Relaxed surfaces of Mg4Se3Te (P-43m)

Miller indices refer to the conventional cell with roughly a = 6.0 Å. A slab's termination, or an adsorbate's site, needn't be the most stable one. Unless it was free, the lattice is the bulk crystal's, which may come from another functional.

A (110) slab (12 Mg, 9 Se and 3 Te atoms), relaxed in r2SCAN+rVV10 with the first 8 atoms held:
24
Lattice="6.0554 0 0 0 8.5637 0 0 0 25.1154" pbc="T T F"
Mg 1.578 4.282 11.442
Se 3.028 2.141 11.533
Se 3.028 6.423 11.533
Mg 1.578 0 11.624
Se 0 0 13.674
Mg 4.477 2.05 13.674
Te 0 4.282 13.674
Mg 4.477 6.514 13.674
Se 3.137 2.218 7.176
Se 3.137 6.345 7.176
Mg 2.086 0 7.619
Mg 1.815 4.282 7.65
Te 6.045 0 9.36
Mg 4.459 2.25 9.353
Se 6.046 4.282 9.407
Mg 4.459 6.314 9.353
Se 2.994 2.112 15.779
Se 2.994 6.452 15.779
Mg 1.483 0 15.855
Mg 1.581 4.282 15.963
Mg 4.88 2.2 17.47
Mg 4.88 6.363 17.47
Se 0.073 4.282 18.013
Te 0.154 0 18.28

A (110) slab (24 Mg, 18 Se and 6 Te atoms), relaxed in r2SCAN+rVV10:
48
Lattice="8.5637 0 0 0 12.1109 0 0 0 27.1655" pbc="T T F"
Se 0.584 2.609 7.57
Se 7.979 8.665 7.57
Mg 1.591 4.653 8.438
Mg 6.973 10.709 8.438
Te 4.737 0.191 8.983
Te 3.826 6.247 8.983
Mg 2.112 1.358 9.167
Mg 6.451 7.413 9.167
Mg 7.244 1.873 9.328
Mg 1.32 7.928 9.328
Se 8.394 5.878 9.687
Se 0.17 11.933 9.687
Mg 4.24 4.663 11.341
Mg 4.323 10.718 11.341
Se 2.261 2.956 11.355
Se 6.369 3.125 11.443
Se 6.302 9.012 11.355
Se 2.194 9.18 11.443
Mg 0.058 4.327 11.627
Mg 8.506 10.382 11.627
Te 8.497 0.154 13.583
Mg 2.306 1.574 13.583
Mg 6.207 1.665 13.583
Se 4.277 6.013 13.583
Te 0.067 6.21 13.583
Mg 6.258 7.63 13.583
Mg 2.356 7.721 13.583
Se 4.287 12.068 13.583
Mg 0.058 4.327 15.538
Mg 8.506 10.382 15.538
Se 6.369 3.125 15.722
Se 2.194 9.18 15.722
Se 2.261 2.956 15.81
Mg 4.24 4.663 15.824
Se 6.302 9.012 15.81
Mg 4.323 10.718 15.824
Se 8.394 5.878 17.479
Se 0.17 11.933 17.479
Mg 7.244 1.873 17.837
Mg 1.32 7.928 17.837
Mg 2.112 1.358 17.998
Mg 6.451 7.413 17.998
Te 4.737 0.191 18.183
Te 3.826 6.247 18.183
Mg 1.591 4.653 18.728
Mg 6.973 10.709 18.728
Se 0.584 2.609 19.595
Se 7.979 8.665 19.595

A (331) slab (32 Mg, 24 Se and 8 Te atoms), relaxed in r2SCAN+rVV10 with the first 27 atoms held:
64
Lattice="8.5637 0 0 4.2818 18.6641 0 0 0 24.4655" pbc="T T F"
Mg 2.232 2.393 9.997
Mg 6.332 2.393 9.997
Mg 4.282 11.83 10.115
Se 4.282 3.929 10.359
Te 8.564 3.929 10.359
Se 6.423 13.261 10.359
Se 10.705 13.261 10.359
Mg 8.564 17.765 11.328
Mg 2.232 8.287 11.387
Mg 6.332 8.287 11.387
Mg 4.282 17.723 11.505
Se 2.141 0.491 11.749
Se 6.423 0.491 11.749
Se 4.282 9.823 11.749
Te 8.564 9.823 11.749
Mg 4.282 4.995 12.717
Mg 6.332 14.181 12.776
Mg 10.795 14.181 12.776
Mg 8.564 4.953 12.894
Se 2.141 6.385 13.138
Se 6.423 6.385 13.138
Se 4.282 15.717 13.138
Te 8.564 15.717 13.138
Mg 4.282 10.889 14.106
Mg 2.05 1.411 14.165
Mg 6.514 1.411 14.165
Mg 8.564 10.847 14.283
Te 4.282 11.238 7.346
Se 2.211 1.788 7.49
Se 6.352 1.788 7.49
Se 8.564 11.044 7.502
Mg 4.282 0.455 7.689
Mg 8.564 0.712 7.743
Mg 6.468 9.798 7.847
Mg 10.66 9.798 7.847
Te 4.282 16.808 8.692
Se 2.209 7.44 8.825
Se 6.355 7.44 8.825
Se 8.564 16.836 8.814
Mg 4.282 6.023 9.079
Mg 8.564 6.32 9.233
Mg 6.524 15.503 9.398
Mg 10.603 15.503 9.398
Mg 8.564 11.893 9.931
Se 8.564 2.936 14.412
Se 6.42 12.273 14.381
Se 10.708 12.273 14.381
Te 4.282 2.951 14.472
Mg 2.059 7.531 15.708
Mg 6.505 7.531 15.708
Mg 4.282 16.862 15.747
Se 6.386 18.233 15.824
Se 10.741 18.233 15.824
Se 8.564 8.95 15.858
Mg 8.564 16.964 15.876
Te 4.282 9.055 16.079
Mg 8.564 4.379 16.548
Mg 6.468 13.719 16.507
Mg 10.659 13.719 16.507
Mg 4.282 4.653 16.651
Se 8.564 14.789 17.23
Se 2.063 5.515 17.286
Se 6.5 5.515 17.286
Te 4.282 14.782 17.598

A (221) slab (48 Mg, 36 Se and 12 Te atoms), relaxed in r2SCAN+rVV10 with the first 36 atoms held:
96
Lattice="13.5404 0 0 -5.4161 16.2484 0 0 0 26.4309" pbc="T T F"
Mg 0.591 2.549 11.197
Mg -0.706 6.439 11.197
Mg -2.117 10.674 11.197
Mg -3.414 14.563 11.197
Te 2.708 0.903 11.723
Se 1.354 4.965 11.723
Te 0 9.027 11.723
Se -1.354 13.089 11.723
Mg 10.241 3.414 12.163
Mg 7.533 11.538 12.163
Mg 8.83 7.457 12.335
Mg 6.122 15.581 12.335
Se 12.186 1.805 12.732
Se 10.832 5.867 12.732
Se 9.478 9.93 12.732
Se 8.124 13.992 12.732
Mg 7.418 0.12 13.215
Mg 6.007 4.355 13.215
Mg 4.71 8.245 13.215
Mg 3.299 12.479 13.215
Te 8.124 2.708 13.741
Se 6.77 6.77 13.741
Te 5.416 10.832 13.741
Se 4.062 14.894 13.741
Mg 2.117 5.219 14.182
Mg -0.591 13.343 14.182
Mg 3.414 1.138 14.353
Mg 0.706 9.262 14.353
Se 4.062 3.611 14.751
Se 2.708 7.673 14.751
Se 1.354 11.735 14.751
Se 0 15.797 14.751
Mg 12.835 1.926 15.234
Mg 11.423 6.16 15.234
Mg 10.127 10.05 15.234
Mg 8.715 14.284 15.234
Te 3.667 6.605 7.465
Te 0.959 14.729 7.465
Se 6.304 2.373 7.89
Mg 4.88 4.35 7.915
Se 3.595 10.497 7.89
Mg 2.172 12.474 7.915
Se 0.103 2.227 8.708
Se -1.295 6.216 8.726
Se -2.605 10.352 8.708
Se -4.003 14.34 8.726
Mg 11.693 3.784 8.774
Mg 10.395 7.9 8.821
Mg 8.985 11.909 8.774
Mg 7.687 16.024 8.821
Mg 8.175 0.395 8.933
Mg 5.467 8.519 8.933
Mg 7.519 4.16 9.499
Mg 4.811 12.285 9.499
Te 7.905 6.98 9.555
Te 5.197 15.104 9.555
Se 9.593 2.76 9.742
Se 6.885 10.885 9.742
Mg 4.937 1.79 10.166
Mg 3.152 5.941 10.152
Mg 2.229 9.914 10.166
Mg 0.444 14.065 10.152
Se 5.167 4.294 10.768
Se 2.459 12.418 10.768
Se 6.627 0.094 10.924
Se 3.919 8.218 10.924
Se 1.343 0.459 15.742
Se -1.366 8.584 15.742
Te 0.001 4.501 15.803
Te -2.707 12.626 15.803
Mg 7.606 6.956 16.167
Mg 4.898 15.08 16.167
Mg 8.948 3.241 16.298
Mg 6.239 11.366 16.298
Se 10.796 1.387 16.807
Se 8.088 9.512 16.807
Se 9.59 5.591 16.86
Se 6.882 13.715 16.86
Mg 3.322 7.944 17.238
Mg 0.614 16.068 17.238
Mg 4.829 3.704 17.271
Mg 2.121 11.829 17.271
Se 6.957 2.248 17.761
Se 4.249 10.373 17.761
Mg 2.511 0.818 17.964
Te 5.535 6.342 18.036
Mg -0.197 8.942 17.964
Te 2.827 14.466 18.036
Mg 1.406 4.953 18.094
Mg -1.302 13.077 18.094
Mg 8.901 0.791 18.296
Mg 6.193 8.916 18.296
Se 2.926 3.12 18.842
Se 0.218 11.244 18.842
Se 1.465 7.321 18.862
Se -1.243 15.445 18.862

A (211) slab (20 Mg, 15 Se and 5 Te atoms), relaxed in r2SCAN+rVV10 with the first 12 atoms held:
40
Lattice="8.5637 0 0 0 10.4883 0 0 0 26.733" pbc="T T F"
Mg 2.05 2.585 12.104
Mg 6.514 2.585 12.104
Se 2.141 0 12.157
Se 6.423 0 12.157
Se 0 3.496 13.393
Te 4.282 3.496 13.393
Mg 4.282 6.229 13.393
Mg 0 6.081 13.498
Se 2.141 6.992 14.629
Se 6.423 6.992 14.629
Mg 2.232 9.577 14.576
Mg 6.332 9.577 14.576
Se 6.405 6.816 7.078
Mg 6.532 9.162 7.712
Te 4.056 10.287 8.203
Se 0.048 10.454 8.427
Mg 8.485 2.367 8.827
Mg 4.317 2.322 8.932
Mg 6.313 6.126 9.385
Se 2.119 3.483 9.615
Se 6.412 3.511 9.697
Mg 2.291 5.992 10.061
Se 4.379 7.02 10.95
Te 8.515 6.984 10.899
Mg 4.27 9.627 10.865
Mg 0.011 9.751 10.856
Mg 0.163 2.852 15.798
Se 4.283 10.47 15.883
Mg 4.125 2.591 16.007
Te 0.001 10.454 16.11
Se 6.421 3.457 16.849
Mg 2.099 5.956 17.081
Mg 6.401 6.046 17.119
Se 2.101 3.383 17.24
Mg 7.107 1.499 18.13
Mg 4.672 9.31 18.127
Se 8.542 6.499 18.375
Mg 8.081 8.86 18.42
Te 4.22 6.761 18.644
Se 6.431 10.264 19.703
